Relaxed structures: Cmcm NbB(010) on Im-3m W(110)

4 cells of NbB(010) on 6 of W(110), with [001] along [001]; the film is strained by +1.8% and −0.2% in the plane and −0.3% along its normal. The learned potential PET-MAD placed the film on the substrate, for up to three pairs of terminations. DFT then relaxed up to 6 Å on each side of the interface, with the rest of the substrate held and the rest of the film rigid, and the same atoms of each slab alone.

The interface (24 B, 24 Nb and 36 W atoms), relaxed in r2SCAN+rVV10:
84
Lattice="1.8238 2.5792 0 -10.9426 7.7376 0 0 0 38.4" pbc="T T F"
W -1.823 1.292 6.888
W 0.913 1.292 6.888
W -5.47 3.871 6.888
W -2.735 3.871 6.888
W -9.118 6.451 6.888
W -6.382 6.451 6.888
W 0.001 0.001 9.039
W -3.646 2.58 9.039
W -0.911 2.58 9.039
W -7.294 5.16 9.039
W -4.558 5.16 9.039
W -8.206 7.739 9.039
W -1.824 1.29 11.267
W 0.912 1.29 11.267
W -5.471 3.869 11.267
W -2.736 3.869 11.267
W -9.119 6.448 11.267
W -6.383 6.448 11.267
W -0.911 2.577 13.502
W -7.293 5.158 13.502
W -4.553 5.153 13.504
W -1.822 5.152 13.5
W -10.935 7.733 13.504
W -8.201 7.738 13.5
W -0.009 3.862 15.722
W -3.633 6.423 15.727
W -6.379 6.458 15.722
W -10.003 9.022 15.727
W -2.74 3.846 15.767
W -9.099 6.46 15.767
W -0.874 2.564 17.901
W 1.811 2.577 17.92
W -4.562 5.171 17.92
W -5.444 7.707 17.901
W -1.914 5.011 18.076
W -8.098 7.872 18.076
Nb -1.816 2.119 20.326
Nb -4.51 4.053 20.336
Nb -7.163 6.164 20.326
Nb -9.884 8.06 20.336
B 0.539 2.514 21.194
B -2.236 4.399 21.189
B -4.926 6.391 21.194
B -7.628 8.379 21.189
B -0.372 1.228 22.105
B -3.126 3.136 22.135
B -5.841 5.1 22.105
B -8.558 7.06 22.135
Nb -0.833 3.471 22.884
Nb -3.573 5.41 22.887
Nb -6.286 7.365 22.884
Nb -9.028 9.302 22.887
Nb -0.37 1.228 24.744
Nb -3.109 3.156 24.744
Nb -5.84 5.098 24.744
Nb -8.571 7.037 24.744
B -0.825 3.484 25.475
B -3.561 5.419 25.475
B -6.296 7.353 25.475
B -9.032 9.287 25.475
B -1.737 2.196 26.508
B -4.473 4.131 26.508
B -7.208 6.065 26.508
B -9.944 7.999 26.508
Nb 0.543 2.519 27.247
Nb -2.193 4.453 27.247
Nb -4.929 6.388 27.247
Nb -7.664 8.322 27.247
Nb -1.736 2.193 29.067
Nb -4.471 4.127 29.067
Nb -7.207 6.062 29.067
Nb -9.943 7.996 29.067
B 0.543 2.516 29.816
B -2.193 4.45 29.816
B -4.928 6.384 29.816
B -7.664 8.319 29.816
B -0.369 1.224 30.798
B -3.104 3.159 30.798
B -5.84 5.093 30.798
B -8.575 7.028 30.798
Nb -0.827 3.482 31.519
Nb -3.563 5.416 31.519
Nb -6.298 7.35 31.519
Nb -9.034 9.285 31.519

The strained slab of Cmcm NbB(010) alone (24 B and 24 Nb atoms), relaxed in r2SCAN+rVV10:
48
Lattice="1.8238 2.5792 0 -10.9426 7.7376 0 0 0 25.6" pbc="T T F"
Nb -1.702 2.171 7.223
Nb -4.441 4.107 7.223
Nb -7.174 6.04 7.223
Nb -9.912 7.976 7.223
B 0.576 2.494 7.967
B -2.159 4.429 7.965
B -4.895 6.363 7.967
B -7.631 8.297 7.965
B -0.335 1.205 8.927
B -3.071 3.139 8.924
B -5.807 5.074 8.927
B -8.542 7.008 8.925
Nb -0.791 3.462 9.691
Nb -3.527 5.396 9.691
Nb -6.263 7.331 9.691
Nb -8.998 9.265 9.691
Nb -0.335 1.205 11.56
Nb -3.071 3.139 11.56
Nb -5.807 5.074 11.56
Nb -8.542 7.008 11.56
B -0.791 3.461 12.286
B -3.527 5.396 12.286
B -6.262 7.33 12.286
B -8.998 9.264 12.286
B -1.703 2.173 13.318
B -4.439 4.107 13.318
B -7.174 6.042 13.318
B -9.91 7.976 13.318
Nb 0.576 2.496 14.058
Nb -2.159 4.43 14.058
Nb -4.895 6.365 14.058
Nb -7.63 8.299 14.058
Nb -1.702 2.17 15.878
Nb -4.437 4.104 15.878
Nb -7.173 6.039 15.878
Nb -9.909 7.973 15.878
B 0.577 2.492 16.627
B -2.159 4.427 16.627
B -4.894 6.361 16.627
B -7.63 8.296 16.627
B -0.335 1.201 17.609
B -3.07 3.136 17.609
B -5.806 5.07 17.609
B -8.542 7.005 17.609
Nb -0.793 3.458 18.329
Nb -3.529 5.393 18.329
Nb -6.264 7.327 18.329
Nb -9 9.262 18.329
